Relaxed structures from a DFT study of these cases:
- RuO4 adsorbed on a full inhibitor layer of benzenethiol (bound by PhSH + NH2* → C6H5S* + NH3; 3.4 per nm²) on amorphous Si3N4 with 4.3 NH2 and 4.3 NH per nm²
- the reaction [C6H4S]H* + RuO4 → [C6H4S]ORuO2(OH)* at a full inhibitor layer of benzenethiol (bound by PhSH + NH2* → C6H5S* + NH3; 3.4 per nm²) on amorphous Si3N4 with 4.3 NH2 and 4.3 NH per nm²
- the reaction RuO4 → RuO4* (in which the surface's Si-N bond parts) at a full inhibitor layer of benzenethiol (bound by PhSH + NH2* → C6H5S* + NH3; 3.4 per nm²) on amorphous Si3N4 with 4.3 NH2 and 4.3 NH per nm²
- RuO4 adsorbed on a full inhibitor layer of benzenethiol (bound by PhSH + NH2* → C6H5S* + NH3; 3.4 per nm²), less one molecule per cell, on amorphous Si3N4 with 4.3 NH2 and 4.3 NH per nm²
- the reaction [C6H4S]H* + RuO4 → [C6H4S]ORuO2(OH)* at a full inhibitor layer of benzenethiol (bound by PhSH + NH2* → C6H5S* + NH3; 3.4 per nm²), less one molecule per cell, on amorphous Si3N4 with 4.3 NH2 and 4.3 NH per nm²
- the reaction RuO4 → RuO4* (in which the surface's Si-N bond parts) at a full inhibitor layer of benzenethiol (bound by PhSH + NH2* → C6H5S* + NH3; 3.4 per nm²), less one molecule per cell, on amorphous Si3N4 with 4.3 NH2 and 4.3 NH per nm²

They can include metastable forms and reference structures, such as a clean host or a free molecule. Learned potentials proposed many of the starting structures, and made any amorphous part.

A slab (C18H37N43S3Si31), relaxed in r2SCAN+rVV10 with the first 39 atoms held:
132
Lattice="10.7284 0 0 0.5929 10.8538 0 0 0 25" pbc="T T F"
H 2.188 4.547 6
H 5.754 2.33 6.18
H 10.494 4.261 6.169
H 3.997 7.335 6.398
H 6.981 8.052 6.418
H 3.483 2.948 6.589
H 6.258 10.457 6.727
H 5.228 4.859 6.786
Si 1.007 4.577 6.898
H 1.956 8.568 7.009
H 10.335 1.802 7.179
N 3.734 6.919 7.282
Si 5.192 1.868 7.478
N 3.711 2.662 7.536
N 8.811 6.255 7.483
H 2.967 10.382 7.474
N 5.474 0.144 7.553
H 8.732 0.884 7.606
H 11.187 8.916 7.608
N 0.959 6.191 7.706
Si 7.428 7.49 7.714
N 8.138 0.096 7.828
Si 4.791 5.75 7.882
Si 2.231 7.385 7.867
N 10.335 8.554 8.019
N 1.193 3.546 8.275
Si 10.277 6.88 8.401
N 3.258 10.443 8.433
Si 10.619 2.415 8.501
N 6.178 6.616 8.522
Si 6.697 0.455 8.707
N 6.376 2.136 8.839
Si 2.889 3.427 8.774
Si 9.291 9.658 8.783
Si 8.696 4.95 8.914
N 7.897 8.588 8.904
N 9.094 3.269 8.985
N 3.942 4.813 9.137
N 2.371 7.853 9.543
Si 2.26 0.799 9.613
N 0.541 1.138 9.551
Si 3.482 9.262 9.633
Si 7.491 3.031 9.842
N 9.799 5.959 9.775
N 7.273 4.741 9.892
N 3.069 2.274 10.01
N 4.982 8.643 10.026
Si 6.641 8.921 10.038
Si 6.425 6.201 10.216
N 7.107 10.532 10.341
N 9.648 10.529 10.31
Si 3.932 5.09 10.828
N 3.419 10.562 10.799
Si 10.526 0.281 10.897
Si 1.974 7.072 11.108
N 7.041 7.591 11.092
N 5.011 6.289 11.236
N 2.318 5.343 11.315
Si 10.049 5.76 11.431
N 7.761 2.469 11.477
Si 8.432 10.332 11.505
Si 3.644 2.454 11.637
N 4.645 3.797 11.648
Si 4.701 7.945 11.629
N 0.966 9.703 11.622
N 11.108 7.075 11.704
N 10.54 4.123 11.783
N 3.039 7.997 12.147
N 4.741 1.256 12.188
N 10.478 1.384 12.246
Si 4.367 10.702 12.247
Si 9.436 2.792 12.292
Si 1.442 4.24 12.377
Si 10.649 8.576 12.419
N 8.968 8.857 12.35
Si 6.441 1.734 12.525
N 8.747 6.031 12.502
Si 7.933 7.504 12.525
N 2.223 2.706 12.623
H 4.91 4.093 12.584
N 5.279 9.279 12.611
N 7.377 0.365 12.897
Si 2.136 9.363 12.854
H 8.557 5.3 13.18
Si 1.243 1.37 13.261
N 2.949 10.83 13.305
H 5.456 9.164 13.605
H 7.818 10.639 13.712
N 9.09 3.29 13.879
N 0.874 8.758 13.867
S 1.056 5.18 14.319
S 6.112 2.897 14.359
H 8.29 3.015 14.429
H 9.748 3.899 14.353
H 3.83 6.087 14.442
S 6.847 7.46 14.404
H 0.996 7.98 14.503
N 0.679 1.528 14.851
H 3.524 1.898 15.05
H 10.552 2.044 14.994
C 3.621 5.478 15.316
C 5.598 1.528 15.378
H 9.113 8.987 15.38
C 4.244 1.262 15.548
C 2.375 4.869 15.457
C 8.194 7.045 15.499
H 1.328 1.634 15.614
H 7.535 5.018 15.783
C 9.145 8.007 15.839
H 7.608 0.949 15.891
C 6.552 0.734 16.022
C 8.258 5.773 16.069
H 5.537 5.814 16.197
C 3.841 0.187 16.331
C 4.578 5.324 16.311
H 3.378 10.811 16.423
C 2.101 4.116 16.602
H 1.119 3.674 16.718
C 10.149 7.695 16.749
C 6.735 10.521 16.81
C 9.257 5.477 16.988
H 10.893 8.445 16.992
C 5.38 10.241 16.961
C 10.203 6.436 17.333
H 7.476 9.898 17.297
H 9.298 4.486 17.429
C 4.312 4.562 17.442
C 3.067 3.96 17.587
H 5.065 9.395 17.559
H 10.989 6.197 18.039
H 5.068 4.444 18.209
H 2.847 3.366 18.467

A slab (C18H37N43S3Si31), relaxed in r2SCAN+rVV10 with the first 39 atoms held:
132
Lattice="10.7284 0 0 0.5929 10.8538 0 0 0 25" pbc="T T F"
H 2.188 4.547 6
H 5.754 2.33 6.18
H 10.494 4.261 6.169
H 3.997 7.335 6.398
H 6.981 8.052 6.418
H 3.483 2.948 6.589
H 6.258 10.457 6.727
H 5.228 4.859 6.786
Si 1.007 4.577 6.898
H 1.956 8.568 7.009
H 10.335 1.802 7.179
N 3.734 6.919 7.282
Si 5.192 1.868 7.478
N 3.711 2.662 7.536
N 8.811 6.255 7.483
H 2.967 10.382 7.474
N 5.474 0.144 7.553
H 8.732 0.884 7.606
H 11.187 8.916 7.608
N 0.959 6.191 7.706
Si 7.428 7.49 7.714
N 8.138 0.096 7.828
Si 4.791 5.75 7.882
Si 2.231 7.385 7.867
N 10.335 8.554 8.019
N 1.193 3.546 8.275
Si 10.277 6.88 8.401
N 3.258 10.443 8.433
Si 10.619 2.415 8.501
N 6.178 6.616 8.522
Si 6.697 0.455 8.707
N 6.376 2.136 8.839
Si 2.889 3.427 8.774
Si 9.291 9.658 8.783
Si 8.696 4.95 8.914
N 7.897 8.588 8.904
N 9.094 3.269 8.985
N 3.942 4.813 9.137
N 2.371 7.853 9.543
Si 2.256 0.797 9.611
N 0.537 1.137 9.554
Si 3.484 9.259 9.628
Si 7.493 3.032 9.842
N 9.802 5.959 9.777
N 7.272 4.74 9.889
N 3.062 2.273 10.011
N 4.984 8.636 10.013
Si 6.644 8.918 10.043
Si 6.427 6.199 10.216
N 7.104 10.532 10.345
N 9.643 10.527 10.317
Si 3.932 5.094 10.824
N 3.418 10.56 10.794
Si 10.525 0.273 10.899
Si 1.971 7.075 11.111
N 7.049 7.584 11.093
N 5.015 6.289 11.242
N 2.319 5.348 11.307
Si 10.054 5.754 11.434
N 7.768 2.475 11.477
Si 8.425 10.331 11.515
Si 3.651 2.455 11.631
N 4.647 3.798 11.633
Si 4.7 7.946 11.62
N 0.968 9.692 11.611
N 11.109 7.075 11.72
N 10.559 4.118 11.782
N 3.04 7.998 12.146
N 4.745 1.256 12.189
Si 4.374 10.698 12.23
N 10.49 1.373 12.259
Si 9.443 2.792 12.297
Si 1.455 4.253 12.387
Si 10.643 8.58 12.428
N 8.958 8.857 12.366
Si 6.444 1.745 12.532
N 8.748 6.013 12.5
Si 7.937 7.489 12.531
N 2.243 2.716 12.635
H 4.91 4.091 12.572
N 5.285 9.283 12.581
Si 2.139 9.366 12.847
N 7.38 0.376 12.908
Si 1.264 1.392 13.246
H 8.608 5.288 13.204
N 2.954 10.83 13.295
H 5.551 9.148 13.552
H 7.898 10.674 13.748
N 9.092 3.333 13.875
N 0.864 8.804 13.873
S 6.134 3.031 14.274
S 1.144 5.212 14.324
H 8.363 2.894 14.417
H 9.939 3.444 14.428
H 3.996 5.928 14.406
S 6.859 7.426 14.425
H 0.961 8.075 14.569
H 3.83 1.252 14.673
N 0.737 1.728 14.843
H 10.732 1.109 15.17
C 3.745 5.365 15.3
C 4.495 1.154 15.516
H 1.472 1.778 15.536
C 5.684 1.876 15.549
C 2.459 4.848 15.456
H 9.092 5.874 15.463
C 8.216 7.838 15.507
H 7.543 9.863 15.781
C 9.161 6.878 15.865
C 8.303 9.13 16.028
H 5.688 5.584 16.164
C 4.691 5.183 16.303
H 3.825 10.602 16.516
C 4.153 0.319 16.573
C 2.134 4.157 16.628
C 6.516 1.78 16.668
H 7.433 2.358 16.703
H 1.128 3.772 16.746
C 10.198 7.219 16.728
C 9.343 9.461 16.885
H 10.938 6.471 16.993
C 10.295 8.509 17.234
H 9.403 10.469 17.282
C 4.366 4.493 17.464
C 3.084 3.981 17.626
C 4.975 0.23 17.691
C 6.15 0.973 17.739
H 11.11 8.772 17.898
H 5.11 4.354 18.24
H 2.82 3.444 18.53
H 5.298 10.44 18.519
H 6.794 0.915 18.609

A slab (C18H37N43O4RuS3Si31), relaxed in r2SCAN+rVV10 with the first 39 atoms held:
137
Lattice="10.7284 0 0 0.5929 10.8538 0 0 0 27.5" pbc="T T F"
H 2.188 4.547 6
H 5.754 2.33 6.18
H 10.494 4.261 6.169
H 3.997 7.335 6.398
H 6.981 8.052 6.417
H 3.483 2.948 6.589
H 6.258 10.457 6.727
H 5.228 4.859 6.786
Si 1.007 4.577 6.898
H 1.956 8.568 7.009
H 10.335 1.802 7.178
N 3.734 6.919 7.282
Si 5.192 1.868 7.478
N 3.711 2.662 7.536
N 8.811 6.255 7.483
H 2.967 10.382 7.474
N 5.474 0.144 7.553
H 8.732 0.884 7.605
H 11.187 8.916 7.608
N 0.959 6.191 7.706
Si 7.428 7.49 7.714
N 8.138 0.096 7.828
Si 4.791 5.75 7.882
Si 2.231 7.385 7.867
N 10.335 8.554 8.019
N 1.193 3.546 8.275
Si 10.277 6.88 8.401
N 3.258 10.443 8.433
Si 10.619 2.415 8.501
N 6.178 6.616 8.522
Si 6.697 0.455 8.707
N 6.376 2.136 8.839
Si 2.889 3.427 8.774
Si 9.291 9.658 8.783
Si 8.696 4.95 8.914
N 7.897 8.588 8.904
N 9.094 3.269 8.985
N 3.942 4.813 9.137
N 2.371 7.853 9.543
Si 2.21 0.805 9.603
N 0.515 1.12 9.589
Si 3.441 9.274 9.645
Si 7.495 3.032 9.825
N 9.789 5.992 9.788
N 7.271 4.742 9.883
N 3.063 2.261 9.986
N 4.971 8.735 10.011
Si 6.641 8.94 10.023
Si 6.398 6.186 10.204
N 7.181 10.537 10.313
N 9.787 10.397 10.37
Si 3.89 5.107 10.813
N 3.233 10.546 10.847
Si 10.618 0.184 11.07
Si 1.945 7.084 11.103
N 6.908 7.611 11.119
N 4.97 6.298 11.173
N 2.269 5.362 11.273
N 7.783 2.453 11.435
Si 10.013 5.789 11.45
Si 8.466 10.313 11.49
Si 3.665 2.484 11.591
N 4.634 3.842 11.637
Si 4.769 7.954 11.593
N 10.505 4.147 11.754
N 11.097 7.1 11.796
N 4.814 1.266 11.97
N 3.08 7.939 12.091
Si 9.429 2.799 12.25
N 8.849 8.811 12.244
Si 4.395 10.763 12.15
N 10.519 1.43 12.256
Si 1.409 4.261 12.328
N 0.911 9.684 12.308
Si 6.462 1.723 12.47
N 8.675 6.026 12.483
Si 7.833 7.485 12.549
N 2.236 2.777 12.555
H 4.843 4.143 12.587
N 5.241 9.337 12.576
Si 10.464 8.47 12.665
N 7.412 0.369 12.877
H 8.546 5.286 13.175
Si 2.249 8.968 13.202
Si 1.277 1.507 13.272
N 2.639 0.42 13.379
H 5.378 9.234 13.577
H 7.859 10.654 13.701
N 9.026 3.301 13.825
S 6.033 2.939 14.238
H 1.585 6.982 14.164
O 3 10.074 14.155
H 8.28 2.852 14.333
S 1.01 4.974 14.342
S 6.613 7.427 14.335
O 10.093 8.161 14.27
H 9.822 3.514 14.417
H 3.807 5.903 14.443
N 1.875 7.92 14.499
H 4.032 0.943 14.926
N 0.681 1.613 14.856
H 10.479 1.251 15.001
H 7.848 4.943 15.293
C 3.602 5.272 15.301
C 2.362 4.658 15.446
C 5.932 1.729 15.544
H 1.293 1.283 15.589
C 4.819 0.9 15.67
C 7.649 7.037 15.729
Ru 0.471 8.306 15.787
C 8.046 5.733 16.007
H 5.529 5.583 16.173
O 11.181 9.939 16.201
C 4.568 5.102 16.285
H 7.789 2.361 16.435
H 7.578 9.066 16.427
C 6.928 1.708 16.522
C 2.093 3.887 16.579
H 1.117 3.434 16.686
C 7.885 8.053 16.656
C 4.705 0.054 16.767
O 0.605 6.966 16.776
H 4.433 10.26 16.846
C 8.661 5.448 17.222
C 4.31 4.325 17.407
H 8.981 4.434 17.434
C 6.796 0.877 17.628
C 3.068 3.717 17.552
C 5.683 0.052 17.756
C 8.474 7.752 17.877
H 5.075 4.198 18.164
C 8.857 6.447 18.166
H 7.568 0.875 18.389
H 2.853 3.115 18.427
H 8.642 8.545 18.597
H 6.178 10.255 18.616
H 9.331 6.216 19.112

A slab (C18H37N43S3Si31), relaxed in r2SCAN+rVV10 with the first 39 atoms held:
132
Lattice="10.7284 0 0 0.5929 10.8538 0 0 0 25" pbc="T T F"
H 2.188 4.547 6
H 5.754 2.33 6.18
H 10.494 4.261 6.169
H 3.997 7.335 6.398
H 6.981 8.052 6.418
H 3.483 2.948 6.589
H 6.258 10.457 6.727
H 5.228 4.859 6.786
Si 1.007 4.577 6.898
H 1.956 8.568 7.009
H 10.335 1.802 7.179
N 3.734 6.919 7.282
Si 5.192 1.868 7.478
N 3.711 2.662 7.536
N 8.811 6.255 7.483
H 2.967 10.382 7.474
N 5.474 0.144 7.553
H 8.732 0.884 7.606
H 11.187 8.916 7.608
N 0.959 6.191 7.706
Si 7.428 7.49 7.714
N 8.138 0.096 7.828
Si 4.791 5.75 7.882
Si 2.231 7.385 7.867
N 10.335 8.554 8.019
N 1.193 3.546 8.275
Si 10.277 6.88 8.401
N 3.258 10.443 8.433
Si 10.619 2.415 8.501
N 6.178 6.616 8.522
Si 6.697 0.455 8.707
N 6.376 2.136 8.839
Si 2.889 3.427 8.774
Si 9.291 9.658 8.783
Si 8.696 4.95 8.914
N 7.897 8.588 8.904
N 9.094 3.269 8.985
N 3.942 4.813 9.137
N 2.371 7.853 9.543
N 0.543 1.138 9.547
Si 2.261 0.8 9.612
Si 3.481 9.262 9.633
Si 7.491 3.032 9.843
N 9.798 5.959 9.776
N 7.273 4.742 9.892
N 3.069 2.274 10.01
N 4.982 8.645 10.027
Si 6.642 8.921 10.038
Si 6.425 6.201 10.216
N 7.107 10.533 10.341
N 9.647 10.533 10.307
Si 3.931 5.088 10.828
N 3.417 10.563 10.799
Si 10.525 0.284 10.893
Si 1.974 7.069 11.107
N 7.038 7.592 11.094
N 5.01 6.287 11.234
N 2.316 5.341 11.314
Si 10.048 5.762 11.432
N 7.757 2.472 11.479
Si 8.433 10.338 11.504
Si 3.64 2.451 11.64
Si 4.704 7.942 11.629
N 0.966 9.708 11.623
N 4.639 3.796 11.656
N 11.108 7.078 11.7
N 10.537 4.126 11.788
N 3.04 7.994 12.146
N 4.738 1.253 12.186
N 10.476 1.389 12.237
Si 4.367 10.699 12.245
Si 9.433 2.792 12.294
N 8.97 8.861 12.342
Si 1.44 4.238 12.379
Si 10.65 8.577 12.414
Si 6.437 1.735 12.527
N 8.747 6.036 12.505
Si 7.934 7.511 12.524
N 2.217 2.7 12.623
H 4.892 4.099 12.594
N 5.279 9.276 12.613
N 7.377 0.368 12.898
Si 2.136 9.36 12.852
H 8.559 5.309 13.187
Si 1.238 1.361 13.257
N 2.951 10.825 13.307
H 5.433 9.164 13.612
H 7.827 10.641 13.713
N 9.093 3.273 13.888
N 0.874 8.75 13.866
S 1.068 5.173 14.32
S 6.091 2.885 14.371
H 8.27 3.03 14.419
H 9.738 3.893 14.363
S 6.86 7.495 14.406
H 3.733 6.339 14.502
H 1 7.957 14.482
N 0.672 1.482 14.845
H 3.567 1.71 15.042
H 10.554 1.993 15.042
C 3.597 5.654 15.333
C 5.661 1.487 15.391
C 2.425 4.905 15.43
H 9.208 8.882 15.402
C 4.326 1.128 15.545
C 8.18 6.994 15.496
H 1.284 1.369 15.633
H 7.401 5.007 15.761
C 9.185 7.895 15.847
H 7.699 1.042 15.919
C 6.659 0.761 16.045
C 8.171 5.713 16.051
H 5.471 6.129 16.242
C 3.99 0.026 16.325
C 4.572 5.532 16.316
H 3.544 10.58 16.406
C 2.242 4.044 16.514
H 1.316 3.489 16.591
C 10.171 7.514 16.75
C 6.908 10.526 16.836
C 9.154 5.347 16.963
H 10.957 8.216 17.002
C 5.574 10.151 16.97
C 10.155 6.245 17.316
H 7.684 9.957 17.334
H 9.138 4.35 17.391
C 4.398 4.664 17.386
C 3.229 3.917 17.482
H 5.312 9.288 17.569
H 10.928 5.951 18.015
H 5.168 4.575 18.143
H 3.082 3.238 18.314

A slab (C18H37N43O4RuS3Si31), relaxed in r2SCAN+rVV10 with the first 39 atoms held:
137
Lattice="10.7284 0 0 0.5929 10.8538 0 0 0 27.5" pbc="T T F"
H 2.188 4.547 6
H 5.754 2.33 6.18
H 10.494 4.261 6.169
H 3.997 7.335 6.398
H 6.981 8.052 6.417
H 3.483 2.948 6.589
H 6.258 10.457 6.727
H 5.228 4.859 6.786
Si 1.007 4.577 6.898
H 1.956 8.568 7.009
H 10.335 1.802 7.178
N 3.734 6.919 7.282
Si 5.192 1.868 7.478
N 3.711 2.662 7.536
N 8.811 6.255 7.483
H 2.967 10.382 7.474
N 5.474 0.144 7.553
H 8.732 0.884 7.605
H 11.187 8.916 7.608
N 0.959 6.191 7.706
Si 7.428 7.49 7.714
N 8.138 0.096 7.828
Si 4.791 5.75 7.882
Si 2.231 7.385 7.867
N 10.335 8.554 8.019
N 1.193 3.546 8.275
Si 10.277 6.88 8.401
N 3.258 10.443 8.433
Si 10.619 2.415 8.501
N 6.178 6.616 8.522
Si 6.697 0.455 8.707
N 6.376 2.136 8.839
Si 2.889 3.427 8.774
Si 9.291 9.658 8.783
Si 8.696 4.95 8.914
N 7.897 8.588 8.904
N 9.094 3.269 8.985
N 3.942 4.813 9.137
N 2.371 7.853 9.543
N 0.539 1.136 9.55
Si 2.258 0.798 9.613
Si 3.482 9.262 9.632
Si 7.493 3.031 9.841
N 9.799 5.962 9.777
N 7.273 4.741 9.892
N 3.064 2.275 10.013
N 4.982 8.641 10.021
Si 6.641 8.92 10.039
Si 6.425 6.201 10.216
N 7.106 10.531 10.341
N 9.646 10.524 10.312
Si 3.932 5.092 10.826
N 3.42 10.562 10.798
Si 10.524 0.278 10.896
Si 1.973 7.075 11.11
N 7.04 7.59 11.094
N 5.012 6.289 11.238
N 2.317 5.346 11.308
Si 10.047 5.761 11.432
N 7.767 2.468 11.473
Si 8.431 10.324 11.507
Si 3.643 2.456 11.639
N 4.643 3.798 11.643
Si 4.702 7.946 11.627
N 0.965 9.699 11.619
N 11.11 7.071 11.718
N 10.545 4.125 11.779
N 3.04 7.999 12.145
N 4.742 1.259 12.189
N 10.48 1.385 12.243
Si 4.369 10.703 12.245
Si 9.442 2.793 12.292
Si 1.444 4.247 12.373
Si 10.647 8.576 12.427
N 8.963 8.851 12.357
Si 6.448 1.73 12.517
N 8.745 6.027 12.503
Si 7.925 7.498 12.533
N 2.223 2.714 12.631
H 4.93 4.088 12.574
N 5.281 9.282 12.602
N 7.379 0.362 12.896
Si 2.138 9.367 12.852
H 8.552 5.296 13.18
Si 1.241 1.371 13.262
N 2.95 10.835 13.302
H 5.499 9.165 13.588
H 7.823 10.647 13.718
N 9.119 3.301 13.881
N 0.874 8.776 13.868
S 6.154 2.908 14.329
H 9.773 3.934 14.328
S 1.092 5.25 14.312
S 6.831 7.427 14.413
H 8.335 3.027 14.453
H 0.985 8.027 14.539
H 3.981 5.64 14.587
N 0.679 1.523 14.85
H 3.567 1.826 14.944
H 10.546 2.024 15.008
H 8.925 9.235 15.292
C 5.64 1.571 15.388
C 3.617 5.056 15.427
C 4.291 1.255 15.511
C 2.268 4.715 15.509
C 8.218 7.216 15.518
H 1.318 1.579 15.626
C 9.063 8.288 15.798
H 7.767 5.152 15.93
H 7.643 1.123 16.037
C 6.594 0.865 16.127
C 8.412 5.993 16.158
C 3.895 0.218 16.348
H 5.562 4.862 16.306
C 4.507 4.634 16.403
H 3.438 10.807 16.41
C 1.81 4.008 16.629
H 0.756 3.778 16.71
C 10.097 8.136 16.715
H 10.757 8.974 16.907
C 6.782 10.696 16.975
C 9.439 5.854 17.082
C 5.434 10.367 17.082
C 10.284 6.922 17.363
C 4.053 3.863 17.477
H 7.522 10.146 17.544
C 2.686 3.589 17.611
H 9.569 4.903 17.584
H 5.127 9.56 17.735
O 7.708 3.385 17.956
H 11.088 6.804 18.08
O 4.885 3.224 18.332
H 5.133 5.692 18.436
H 2.349 3.007 18.46
O 6.041 5.64 18.778
Ru 6.519 3.848 19.059
O 6.533 3.578 20.711

A slab (C18H37N43O4RuS3Si31), relaxed in r2SCAN+rVV10 with the first 39 atoms held:
137
Lattice="10.7284 0 0 0.5929 10.8538 0 0 0 27.5" pbc="T T F"
H 2.188 4.547 6
H 5.754 2.33 6.18
H 10.494 4.261 6.169
H 3.997 7.335 6.398
H 6.981 8.052 6.417
H 3.483 2.948 6.589
H 6.258 10.457 6.727
H 5.228 4.859 6.786
Si 1.007 4.577 6.898
H 1.956 8.568 7.009
H 10.335 1.802 7.178
N 3.734 6.919 7.282
Si 5.192 1.868 7.478
N 3.711 2.662 7.536
N 8.811 6.255 7.483
H 2.967 10.382 7.474
N 5.474 0.144 7.553
H 8.732 0.884 7.605
H 11.187 8.916 7.608
N 0.959 6.191 7.706
Si 7.428 7.49 7.714
N 8.138 0.096 7.828
Si 4.791 5.75 7.882
Si 2.231 7.385 7.867
N 10.335 8.554 8.019
N 1.193 3.546 8.275
Si 10.277 6.88 8.401
N 3.258 10.443 8.433
Si 10.619 2.415 8.501
N 6.178 6.616 8.522
Si 6.697 0.455 8.707
N 6.376 2.136 8.839
Si 2.889 3.427 8.774
Si 9.291 9.658 8.783
Si 8.696 4.95 8.914
N 7.897 8.588 8.904
N 9.094 3.269 8.985
N 3.942 4.813 9.137
N 2.371 7.853 9.543
N 0.546 1.14 9.544
Si 2.263 0.8 9.611
Si 3.481 9.262 9.633
Si 7.49 3.031 9.847
N 9.798 5.96 9.778
N 7.273 4.742 9.893
N 3.071 2.275 10.011
N 4.981 8.645 10.028
Si 6.641 8.922 10.037
Si 6.424 6.201 10.216
N 7.105 10.533 10.338
N 9.645 10.546 10.302
Si 3.931 5.085 10.829
N 3.417 10.563 10.8
Si 10.526 0.288 10.887
Si 1.973 7.067 11.104
N 7.031 7.594 11.096
N 5.009 6.285 11.233
N 2.315 5.339 11.311
Si 10.044 5.763 11.437
N 7.753 2.474 11.487
Si 8.432 10.345 11.499
Si 3.639 2.45 11.641
Si 4.709 7.939 11.63
N 0.967 9.705 11.603
N 4.637 3.795 11.662
N 11.109 7.079 11.699
N 10.53 4.126 11.796
N 3.039 7.992 12.143
N 4.736 1.251 12.187
N 10.479 1.388 12.235
Si 4.367 10.698 12.245
Si 9.43 2.788 12.301
N 8.973 8.865 12.321
Si 1.436 4.238 12.373
Si 10.647 8.582 12.4
Si 6.433 1.733 12.539
N 8.742 6.041 12.507
Si 7.936 7.52 12.524
N 2.212 2.7 12.619
H 4.889 4.101 12.599
N 5.274 9.275 12.616
Si 2.136 9.361 12.832
N 7.375 0.365 12.899
H 8.568 5.326 13.206
Si 1.248 1.366 13.258
N 2.944 10.818 13.304
H 5.421 9.166 13.616
H 7.819 10.631 13.709
N 9.095 3.252 13.901
N 0.867 8.775 13.858
S 1.079 5.143 14.321
S 6.076 2.85 14.4
H 8.273 3 14.432
H 9.739 3.857 14.394
S 6.88 7.553 14.403
H 0.976 7.991 14.49
H 3.345 6.903 14.604
N 0.782 1.534 14.896
H 10.59 1.926 15.05
H 3.557 1.617 15.076
C 2.531 5.049 15.333
C 3.442 6.108 15.336
H 0.887 0.674 15.417
C 5.667 1.432 15.406
H 9.293 8.785 15.446
C 8.157 6.959 15.497
C 4.337 1.058 15.574
H 7.227 5.04 15.748
H 7.713 1.018 15.931
C 9.212 7.792 15.87
C 8.05 5.68 16.04
C 6.678 0.724 16.064
H 1.971 3.184 16.226
C 2.672 4.011 16.257
C 4.461 6.141 16.273
H 5.166 6.964 16.296
C 4.613 10.831 16.389
H 3.574 10.542 16.508
C 10.16 7.334 16.777
C 6.945 10.501 16.88
C 8.997 5.238 16.957
C 5.614 10.125 17.045
H 10.982 7.983 17.06
C 3.697 4.033 17.19
C 4.591 5.106 17.203
C 10.054 6.061 17.325
H 8.899 4.246 17.385
H 7.725 9.946 17.387
H 5.363 9.29 17.688
H 3.823 3.23 17.906
H 10.793 5.712 18.037
O 5.639 5.085 18.07
H 3.802 6.705 18.47
O 7.14 7.483 18.643
O 4.312 7.218 19.12
Ru 6.011 6.452 19.339
O 6.069 5.772 20.867
